Relaxed structures from a DFT study of Be on Zn's site at the I2 stacking fault on (0001) in ZnO (P63mc)

They can include metastable forms and reference structures, such as a clean host or a free molecule. Learned potentials proposed many of the starting structures, and made any amorphous part.

A guest at one site (BeO120Zn119), relaxed in r2SCAN:
240
Lattice="9.7068 -5.6042 0 0 11.2085 0 -1.6178 -0.934 26.0828" pbc="T T T"
O 4.853 -2.803 1.968
O 8.087 -2.801 1.969
O 0 0 1.967
O 3.235 0 1.967
O 6.472 0.001 1.97
O 1.617 2.802 1.967
O 4.855 2.803 1.971
O 8.09 2.802 1.968
O -0.001 5.604 1.968
O 3.236 5.604 1.97
O 6.471 5.605 1.968
O 1.618 8.404 1.969
Zn 6.47 -3.736 2.605
Zn 1.617 -0.935 2.6
Zn 4.853 -0.934 2.601
Zn 8.089 -0.934 2.606
Zn -0.001 1.868 2.6
Zn 3.236 1.868 2.6
Zn 6.473 1.868 2.606
Zn 1.617 4.67 2.601
Zn 4.854 4.671 2.606
Zn 8.089 4.67 2.601
Zn 0 7.471 2.605
Zn 3.236 7.472 2.606
O 6.469 -3.736 4.585
O 1.618 -0.934 4.578
O 4.853 -0.933 4.579
O 8.088 -0.932 4.586
O 0 1.868 4.579
O 3.236 1.868 4.579
O 6.474 1.869 4.586
O 1.618 4.669 4.579
O 4.855 4.672 4.586
O 8.09 4.671 4.579
O -0.001 7.471 4.585
O 3.237 7.471 4.586
Zn 4.852 -2.798 5.219
Zn 8.09 -2.803 5.214
Zn 0.001 0.001 5.214
Zn 3.235 0.001 5.214
Zn 6.467 -0.001 5.219
Zn 1.618 2.801 5.214
Zn 4.853 2.802 5.214
Zn 8.091 2.806 5.219
Zn 0.003 5.601 5.219
Zn 3.233 5.601 5.219
Zn 6.475 5.604 5.219
Zn 1.618 8.408 5.214
O 4.849 -2.791 7.2
O 8.09 -2.802 7.193
O 0.004 0.003 7.191
O 3.232 0.003 7.191
O 6.461 -0.001 7.2
O 1.618 2.798 7.191
O 4.853 2.802 7.193
O 8.094 2.813 7.2
O 0.007 5.596 7.2
O 3.23 5.596 7.2
O 6.483 5.604 7.2
O 1.618 8.408 7.193
Zn 6.468 -3.732 7.82
Zn 1.618 -0.931 7.83
Zn 8.084 -0.933 7.82
Zn 0.002 1.868 7.83
Zn 3.234 1.868 7.83
Zn 6.475 1.873 7.82
Zn 4.859 4.672 7.82
Zn 0.002 7.468 7.82
Zn 3.234 7.468 7.82
Zn 4.839 -0.925 7.85
Zn 1.618 4.653 7.851
Zn 8.104 4.679 7.85
O 6.456 -3.722 9.797
O 1.619 -0.939 9.806
O 4.811 -0.908 9.837
O 8.071 -0.926 9.797
O -0.004 1.872 9.806
O 3.242 1.872 9.806
O 6.488 1.882 9.797
O 1.619 4.621 9.837
O 4.873 4.678 9.797
O 8.133 4.696 9.837
O 0.004 7.453 9.797
O 3.233 7.453 9.797
Zn 4.835 -2.794 10.432
Zn 8.08 -2.795 10.422
Zn 6.457 0.014 10.432
Zn 4.864 2.809 10.422
Zn 8.109 2.81 10.432
Zn -0.002 5.585 10.432
Zn 3.24 5.585 10.432
Zn 6.488 5.618 10.432
Zn 1.619 8.396 10.422
Zn 0.045 0.026 10.499
Zn 3.193 0.027 10.499
Zn 1.619 2.752 10.499
O 4.814 -2.774 12.414
O 8.087 -2.799 12.4
O 6.428 0.022 12.414
O 4.858 2.805 12.4
O 8.13 2.831 12.414
O 0.005 5.557 12.414
O 3.233 5.557 12.414
O 6.516 5.626 12.414
O 1.619 8.404 12.4
O 0.22 0.128 12.492
O 3.017 0.128 12.492
O 1.619 2.55 12.492
Zn 8.172 -4.67 13.029
Zn 6.465 -1.863 13.028
Zn 3.197 -1.795 13.029
Be 1.619 0.935 13.05
Zn 4.772 0.934 13.029
Zn 8.09 0.935 13.022
Zn 0.043 3.667 13.029
Zn 3.195 3.667 13.029
Zn 6.479 3.741 13.028
Zn 1.619 6.531 13.028
Zn 4.855 6.539 13.023
Zn 0.041 9.413 13.029
O 1.619 0.934 14.746
O 8.102 -4.677 15.006
O 3.237 -1.855 15.006
O 6.48 -1.872 15.007
O 4.844 0.928 15.006
O 8.09 0.934 15.003
O 0.013 3.73 15.006
O 3.225 3.73 15.006
O 6.466 3.733 15.007
O 1.619 6.547 15.007
O 4.855 6.539 15.003
O 0.001 9.354 15.006
Zn 6.482 -3.743 15.629
Zn 1.619 -0.881 15.574
Zn 4.864 -0.939 15.638
Zn 8.102 -0.938 15.629
Zn 0.047 1.842 15.573
Zn 3.191 1.842 15.574
Zn 6.463 1.861 15.629
Zn 1.619 4.681 15.638
Zn 4.844 4.666 15.629
Zn 8.081 4.665 15.638
Zn 0 7.485 15.629
Zn 3.239 7.484 15.629
O 6.476 -3.737 17.608
O 1.619 -0.914 17.559
O 4.855 -0.934 17.613
O 8.093 -0.936 17.607
O 0.019 1.858 17.558
O 3.22 1.858 17.559
O 6.469 1.867 17.608
O 1.619 4.671 17.612
O 4.852 4.668 17.608
O 8.09 4.67 17.613
O 0.002 7.476 17.608
O 3.236 7.476 17.608
Zn 8.104 -4.664 18.222
Zn 3.225 -1.86 18.222
Zn 6.474 -1.869 18.239
Zn 1.619 0.934 18.245
Zn 4.842 0.94 18.222
Zn 8.09 0.934 18.236
Zn 0.003 3.722 18.222
Zn 3.236 3.722 18.222
Zn 6.471 3.735 18.239
Zn 1.619 6.54 18.239
Zn 4.855 6.538 18.236
Zn 0.013 9.349 18.223
O 8.096 -4.668 20.204
O 3.232 -1.865 20.204
O 6.472 -1.868 20.218
O 1.619 0.934 20.214
O 4.849 0.937 20.204
O 8.09 0.934 20.216
O 0.002 3.73 20.204
O 3.236 3.73 20.204
O 6.472 3.736 20.218
O 1.619 6.538 20.218
O 4.854 6.538 20.216
O 0.006 9.344 20.204
Zn 6.475 -3.739 20.843
Zn 4.852 -0.933 20.839
Zn 8.094 -0.936 20.843
Zn 6.469 1.865 20.844
Zn 1.619 4.667 20.839
Zn 4.851 4.668 20.844
Zn 8.093 4.672 20.839
Zn 0 7.476 20.843
Zn 3.237 7.476 20.844
Zn 1.619 -0.935 20.852
Zn 0 1.868 20.852
Zn 3.237 1.868 20.852
O 6.473 -3.737 22.823
O 1.618 -0.934 22.828
O 4.853 -0.934 22.82
O 8.091 -0.935 22.824
O 0.001 1.868 22.828
O 3.236 1.868 22.828
O 6.47 1.867 22.824
O 1.618 4.669 22.82
O 4.852 4.669 22.824
O 8.09 4.67 22.82
O 0 7.473 22.823
O 3.236 7.474 22.824
Zn 8.089 -4.672 23.46
Zn 3.238 -1.868 23.46
Zn 6.471 -1.868 23.455
Zn 1.619 0.934 23.463
Zn 4.854 0.932 23.46
Zn 8.089 0.934 23.456
Zn 0.001 3.737 23.46
Zn 3.235 3.737 23.46
Zn 6.472 3.736 23.454
Zn 1.618 6.537 23.455
Zn 4.854 6.538 23.456
Zn -0.001 9.34 23.46
O 8.088 -4.67 25.438
O 3.237 -1.869 25.439
O 6.471 -1.868 25.435
O 1.619 0.934 25.441
O 4.854 0.934 25.439
O 8.089 0.934 25.436
O 0 3.737 25.439
O 3.236 3.736 25.439
O 6.471 3.736 25.435
O 1.618 6.538 25.435
O 4.854 6.538 25.436
O 0 9.339 25.438
Zn 6.47 -3.735 26.072
Zn 1.618 -0.935 26.071
Zn 4.855 -0.934 26.073
Zn 8.088 -0.934 26.071
Zn 0 1.868 26.071
Zn 3.237 1.869 26.075
Zn 6.472 1.868 26.071
Zn 1.618 4.671 26.073
Zn 4.854 4.67 26.071
Zn 8.088 4.67 26.071
Zn 0 7.471 26.072
Zn 3.235 7.471 26.071

A guest at one site (BeO120Zn119), relaxed in r2SCAN:
240
Lattice="9.7068 -5.6042 0 0 11.2085 0 -1.6178 -0.934 26.0828" pbc="T T T"
Zn 4.853 -2.802 0.002
Zn 6.47 0 0
Zn 9.706 0.001 0.002
Zn 4.852 2.802 0.002
Zn 3.235 5.604 0
O 4.853 -2.802 1.983
O 8.085 -2.802 1.973
O -0.001 0 1.969
O 3.237 0.002 1.973
O 6.47 0 1.98
O 1.62 2.803 1.973
O 4.853 2.802 1.983
O 8.089 2.798 1.973
O -0.001 5.604 1.983
O 3.235 5.604 1.98
O 6.468 5.607 1.973
O 1.616 8.403 1.973
Zn 6.472 -3.738 2.617
Zn 1.619 -0.936 2.597
Zn 4.851 -0.932 2.614
Zn 8.087 -0.937 2.614
Zn -0.001 1.87 2.597
Zn 3.233 1.867 2.617
Zn 6.473 1.868 2.614
Zn 1.618 4.667 2.614
Zn 4.855 4.672 2.614
Zn 8.086 4.669 2.597
Zn -0.001 7.474 2.617
Zn 3.232 7.473 2.614
O 6.476 -3.74 4.598
O 1.621 -0.937 4.573
O 4.849 -0.93 4.595
O 8.087 -0.941 4.595
O 0 1.871 4.572
O 3.231 1.865 4.598
O 6.477 1.869 4.595
O 1.62 4.664 4.595
O 4.858 4.674 4.595
O 8.086 4.668 4.573
O 0 7.477 4.598
O 3.23 7.473 4.595
Zn 4.854 -2.803 5.215
Zn 8.099 -2.81 5.234
Zn 0 -0.001 5.19
Zn 3.225 -0.006 5.234
Zn 6.471 -0.001 5.223
Zn 1.608 2.794 5.234
Zn 4.853 2.801 5.215
Zn 8.09 2.814 5.235
Zn 0 5.604 5.215
Zn 3.236 5.604 5.223
Zn 6.482 5.598 5.235
Zn 1.617 8.418 5.235
O 4.856 -2.804 7.194
O 8.113 -2.82 7.217
O 0.001 -0.001 7.15
O 3.21 -0.013 7.217
O 6.472 -0.001 7.205
O 1.595 2.785 7.217
O 4.852 2.8 7.194
O 8.092 2.83 7.217
O 0.001 5.606 7.194
O 3.236 5.603 7.205
O 6.498 5.591 7.217
O 1.616 8.434 7.217
Zn 6.473 -3.738 7.82
Zn 4.845 -0.934 7.826
Zn 8.093 -0.944 7.826
Zn 3.235 1.866 7.82
Zn 6.477 1.875 7.826
Zn 1.615 4.661 7.825
Zn 4.863 4.67 7.826
Zn 0.001 7.473 7.82
Zn 3.231 7.479 7.826
Zn 1.575 -0.91 7.883
Zn 0.001 1.817 7.883
Zn 8.133 4.694 7.883
O 6.471 -3.736 9.793
O 8.097 -0.98 9.803
O 4.812 -0.918 9.803
O 3.239 1.868 9.793
O 6.508 1.896 9.803
O 1.612 4.624 9.802
O 4.897 4.686 9.802
O 0.001 7.469 9.793
O 3.201 7.5 9.802
O 1.399 -0.808 9.872
O 0.001 1.614 9.871
O 8.31 4.796 9.872
Zn 8.134 -2.871 10.413
Zn 4.851 -2.801 10.421
Be 0.001 -0.001 10.428
Zn 3.156 -0.005 10.413
Zn 6.472 -0.001 10.408
Zn 1.575 2.733 10.413
Zn 4.858 2.803 10.421
Zn 8.127 2.873 10.413
Zn 0.001 5.599 10.421
Zn 3.237 5.603 10.408
Zn 6.553 5.599 10.413
Zn 1.582 8.477 10.413
O 0.001 -0.001 12.127
O 4.864 -2.808 12.399
O 8.105 -2.808 12.39
O 3.225 -0.01 12.39
O 6.472 -0.001 12.388
O 1.605 2.796 12.39
O 4.845 2.796 12.399
O 8.087 2.816 12.39
O 0.001 5.615 12.399
O 3.237 5.604 12.388
O 6.484 5.594 12.39
O 1.622 8.421 12.39
Zn 8.135 -4.697 12.955
Zn 3.247 -1.875 13.029
Zn 6.488 -1.873 13.018
Zn 1.574 0.908 12.955
Zn 4.844 0.922 13.018
Zn 8.086 0.948 13.018
Zn 0.001 3.748 13.029
Zn 3.222 3.732 13.018
Zn 6.462 3.73 13.03
Zn 4.865 6.527 13.018
Zn 1.623 6.553 13.018
Zn 0.001 9.392 12.955
O 8.109 -4.682 14.946
O 1.599 0.923 14.946
O 0.001 9.363 14.946
O 3.242 -1.871 15.009
O 6.481 -1.871 15.002
O 4.847 0.928 15.002
O 8.088 0.943 15.002
O 0.001 3.743 15.009
O 3.227 3.733 15.002
O 6.466 3.733 15.009
O 1.62 6.548 15.002
O 4.861 6.532 15.002
Zn 6.493 -3.748 15.609
Zn 1.618 -0.934 15.617
Zn 4.862 -0.94 15.636
Zn 8.091 -0.924 15.636
Zn 0.001 1.868 15.617
Zn 3.215 1.856 15.609
Zn 6.463 1.864 15.636
Zn 1.617 4.68 15.636
Zn 4.846 4.664 15.636
Zn 8.09 4.67 15.617
Zn 0.001 7.497 15.609
Zn 3.245 7.468 15.636
O 6.478 -3.74 17.593
O 1.616 -0.933 17.596
O 4.855 -0.936 17.613
O 8.09 -0.931 17.614
O 0 1.866 17.596
O 3.228 1.864 17.593
O 6.469 1.868 17.614
O 1.617 4.673 17.613
O 4.852 4.669 17.614
O 8.091 4.672 17.596
O 0 7.481 17.593
O 3.238 7.472 17.614
Zn 8.092 -4.671 18.239
Zn 3.233 -1.866 18.238
Zn 6.473 -1.874 18.238
Zn 1.615 0.933 18.239
Zn 4.847 0.935 18.238
Zn 8.093 0.939 18.238
Zn 0 3.734 18.238
Zn 3.233 3.731 18.238
Zn 6.473 3.738 18.239
Zn 1.614 6.543 18.238
Zn 4.859 6.54 18.238
Zn 0 9.344 18.24
O 8.089 -4.67 20.218
O 3.233 -1.866 20.218
O 6.471 -1.87 20.218
O 1.616 0.934 20.217
O 4.85 0.935 20.218
O 8.09 0.936 20.218
O -0.001 3.735 20.218
O 3.234 3.735 20.218
O 6.472 3.738 20.219
O 1.615 6.54 20.218
O 4.855 6.539 20.218
O -0.001 9.342 20.218
Zn 8.088 -0.933 20.849
Zn 6.47 1.868 20.85
Zn 4.852 4.67 20.85
Zn 3.235 7.473 20.849
Zn 6.471 -3.736 20.854
Zn 1.617 -0.933 20.855
Zn 4.853 -0.934 20.85
Zn -0.001 1.869 20.855
Zn 3.234 1.868 20.854
Zn 1.617 4.671 20.85
Zn 8.088 4.671 20.854
Zn -0.001 7.474 20.855
O 6.47 -3.735 22.833
O 1.617 -0.933 22.833
O 4.852 -0.934 22.831
O 8.088 -0.934 22.829
O -0.001 1.869 22.833
O 3.234 1.868 22.833
O 6.469 1.868 22.83
O 1.616 4.671 22.831
O 4.851 4.67 22.83
O 8.088 4.671 22.833
O -0.001 7.473 22.833
O 3.234 7.473 22.829
Zn 8.088 -4.669 23.466
Zn 3.236 -1.869 23.467
Zn 6.47 -1.866 23.466
Zn 1.617 0.935 23.467
Zn 4.852 0.934 23.466
Zn 8.087 0.933 23.464
Zn -0.001 3.738 23.467
Zn 3.233 3.737 23.466
Zn 6.468 3.736 23.463
Zn 1.618 6.538 23.466
Zn 4.851 6.539 23.464
Zn -0.001 9.341 23.466
O 8.088 -4.668 25.445
O 3.236 -1.869 25.446
O 6.471 -1.866 25.446
O 1.618 0.935 25.446
O 4.85 0.934 25.446
O 8.088 0.932 25.444
O -0.002 3.739 25.446
O 3.233 3.735 25.446
O 6.468 3.735 25.443
O 1.619 6.538 25.446
O 4.851 6.539 25.444
O 0 9.34 25.445
Zn 6.468 -3.735 26.077
Zn 1.619 -0.933 26.077
Zn 0 1.87 26.077
Zn 6.47 1.867 26.076
Zn 4.851 4.671 26.076
Zn 8.087 4.67 26.073
Zn -0.001 7.47 26.077

A guest at one site (BeO120Zn119), relaxed in r2SCAN:
240
Lattice="9.7068 -5.6042 0 0 11.2085 0 -1.6178 -0.934 26.0828" pbc="T T T"
O 4.855 -2.802 1.959
O 8.09 -2.802 1.96
O 0.001 0 1.959
O 3.237 0 1.962
O 6.472 0 1.962
O 1.619 2.802 1.962
O 4.854 2.802 1.965
O 8.09 2.802 1.963
O 0.001 5.604 1.959
O 3.236 5.604 1.962
O 6.472 5.604 1.963
O 1.618 8.406 1.96
Zn 6.472 -3.735 2.596
Zn 1.618 -0.934 2.594
Zn 4.854 -0.935 2.596
Zn 8.09 -0.934 2.594
Zn 0 1.868 2.594
Zn 3.236 1.868 2.597
Zn 6.472 1.868 2.597
Zn 1.618 4.67 2.596
Zn 4.854 4.671 2.597
Zn 8.091 4.671 2.595
Zn 0.001 7.472 2.596
Zn 3.237 7.473 2.594
O 6.472 -3.736 4.577
O 1.62 -0.934 4.574
O 4.854 -0.934 4.575
O 8.089 -0.933 4.573
O 0.001 1.869 4.574
O 3.237 1.868 4.577
O 6.472 1.869 4.576
O 1.618 4.67 4.575
O 4.855 4.67 4.576
O 8.091 4.671 4.575
O 0.001 7.472 4.577
O 3.237 7.471 4.573
Zn 4.853 -2.802 5.209
Zn 8.091 -2.801 5.208
Zn 0.003 0.001 5.208
Zn 3.237 0 5.211
Zn 6.472 0 5.208
Zn 1.619 2.802 5.211
Zn 4.854 2.802 5.211
Zn 8.09 2.803 5.209
Zn 0 5.603 5.209
Zn 3.237 5.604 5.208
Zn 6.473 5.603 5.209
Zn 1.621 8.407 5.208
O 4.851 -2.802 7.189
O 8.092 -2.799 7.188
O 0.004 0.002 7.187
O 3.237 0 7.19
O 6.469 0.002 7.187
O 1.619 2.802 7.19
O 4.854 2.802 7.19
O 8.088 2.805 7.189
O -0.001 5.601 7.189
O 3.237 5.601 7.187
O 6.474 5.601 7.189
O 1.623 8.407 7.188
Zn 6.472 -3.736 7.811
Zn 1.619 -0.934 7.825
Zn 4.854 -0.933 7.825
Zn 8.084 -0.931 7.825
Zn 0.002 1.868 7.825
Zn 3.237 1.868 7.825
Zn 6.472 1.868 7.825
Zn 1.619 4.669 7.825
Zn 4.854 4.67 7.825
Zn 8.096 4.674 7.825
Zn 0.001 7.472 7.811
Zn 3.237 7.466 7.825
O 6.472 -3.736 9.788
O 1.621 -0.936 9.805
O 4.852 -0.936 9.805
O 8.073 -0.924 9.806
O 0 1.871 9.805
O 3.237 1.868 9.804
O 6.473 1.871 9.805
O 1.616 4.669 9.805
O 4.858 4.669 9.805
O 8.108 4.681 9.806
O 0.001 7.472 9.788
O 3.237 7.452 9.806
Zn 4.853 -2.81 10.425
Zn 8.084 -2.797 10.425
Zn 3.237 0.001 10.444
Zn 1.62 2.802 10.444
Zn 4.853 2.802 10.444
Zn 8.096 2.807 10.425
Zn -0.006 5.607 10.425
Zn 6.479 5.607 10.425
Zn 1.62 8.399 10.425
Zn 0.017 0.009 10.459
Zn 6.457 0.009 10.459
Zn 3.237 5.586 10.459
O 4.852 -2.823 12.407
O 8.072 -2.789 12.407
O 3.236 -0.006 12.424
O 1.614 2.805 12.424
O 4.859 2.805 12.424
O 8.107 2.815 12.407
O -0.019 5.613 12.407
O 6.492 5.613 12.407
O 1.621 8.385 12.407
O 0.044 0.025 12.451
O 6.429 0.025 12.451
O 3.236 5.554 12.451
Zn 8.106 -4.657 13.045
Zn 3.236 -1.882 13.032
Zn 6.452 -1.861 13.045
Zn 8.073 0.948 13.045
Zn -0.012 3.743 13.032
Zn 6.484 3.743 13.031
Zn 1.615 6.518 13.045
Zn 4.858 6.518 13.045
Zn 0.02 9.348 13.045
Zn 1.662 0.959 13.118
Zn 4.81 0.959 13.118
Zn 3.236 3.686 13.118
O 8.134 -4.647 15.028
O 3.236 -1.878 15.01
O 6.429 -1.841 15.028
O 8.044 0.957 15.028
O -0.008 3.741 15.01
O 6.479 3.741 15.01
O 1.62 6.488 15.028
O 4.851 6.488 15.028
O 0.043 9.368 15.028
O 1.836 1.06 15.113
O 4.635 1.06 15.112
O 3.236 3.484 15.112
Zn 6.471 -3.736 15.635
Zn 1.663 -0.867 15.642
Zn 4.809 -0.867 15.641
Zn 8.079 -0.928 15.639
Zn 0.08 1.873 15.641
Zn 6.391 1.873 15.641
Zn 1.653 4.598 15.641
Zn 4.818 4.598 15.641
Zn 8.099 4.676 15.639
Zn 0 7.472 15.635
Zn 3.236 7.46 15.639
Be 3.235 1.868 15.672
O 3.235 1.868 17.362
O 6.471 -3.736 17.61
O 1.626 -0.927 17.613
O 4.845 -0.927 17.613
O 8.084 -0.932 17.613
O 0.011 1.872 17.613
O 6.46 1.872 17.613
O 1.62 4.659 17.613
O 4.851 4.659 17.613
O 8.093 4.673 17.613
O 0 7.472 17.61
O 3.235 7.467 17.613
Zn 8.097 -4.664 18.235
Zn 3.236 -1.876 18.242
Zn 6.462 -1.864 18.235
Zn 8.08 0.94 18.235
Zn 1.663 0.96 18.183
Zn 4.808 0.96 18.183
Zn -0.007 3.74 18.242
Zn 3.235 3.684 18.183
Zn 6.478 3.74 18.242
Zn 1.616 6.528 18.235
Zn 4.854 6.528 18.235
Zn 0.009 9.344 18.235
O 8.092 -4.669 20.214
O 3.236 -1.868 20.217
O 6.469 -1.866 20.214
O 1.635 0.944 20.168
O 4.837 0.944 20.168
O 8.086 0.935 20.214
O 0 3.736 20.217
O 3.236 3.717 20.168
O 6.471 3.736 20.217
O 1.618 6.535 20.214
O 4.853 6.535 20.214
O 0.002 9.342 20.214
Zn 6.471 -3.736 20.843
Zn 1.619 -0.92 20.829
Zn 4.852 -0.92 20.829
Zn 8.089 -0.934 20.845
Zn 0.012 1.862 20.829
Zn 6.459 1.862 20.829
Zn 1.629 4.662 20.829
Zn 4.842 4.662 20.829
Zn 8.089 4.67 20.845
Zn 0 7.472 20.843
Zn 3.236 7.472 20.845
Zn 3.236 1.868 20.852
O 6.471 -3.736 22.822
O 1.618 -0.928 22.811
O 4.853 -0.928 22.811
O 8.089 -0.934 22.824
O 0.005 1.865 22.811
O 3.236 1.868 22.822
O 6.466 1.865 22.811
O 1.623 4.667 22.811
O 4.849 4.667 22.811
O 8.089 4.67 22.824
O 0 7.472 22.822
O 3.236 7.472 22.824
Zn 8.092 -4.668 23.45
Zn 3.236 -1.865 23.446
Zn 8.086 0.936 23.45
Zn 0.003 3.734 23.446
Zn 6.468 3.734 23.446
Zn 4.854 6.534 23.45
Zn 0.004 9.342 23.45
Zn 6.468 -1.867 23.45
Zn 1.617 0.933 23.458
Zn 4.855 0.933 23.458
Zn 3.236 3.737 23.458
Zn 1.618 6.534 23.45
O 8.091 -4.669 25.43
O 3.236 -1.867 25.427
O 6.47 -1.867 25.43
O 1.619 0.934 25.434
O 4.854 0.934 25.435
O 8.088 0.935 25.43
O 0.002 3.736 25.427
O 3.236 3.736 25.435
O 6.471 3.735 25.427
O 1.618 6.537 25.43
O 4.854 6.537 25.43
O 0.002 9.341 25.43
Zn 3.236 -3.736 26.061
Zn 6.472 -3.736 26.063
Zn 1.619 -0.935 26.066
Zn 4.853 -0.935 26.066
Zn 0 1.869 26.066
Zn 3.236 1.868 26.069
Zn 6.473 1.869 26.067
Zn -1.617 4.67 26.061
Zn 1.617 4.67 26.066
Zn 4.855 4.67 26.067
Zn 0.001 7.472 26.063
Zn -1.617 10.274 26.061
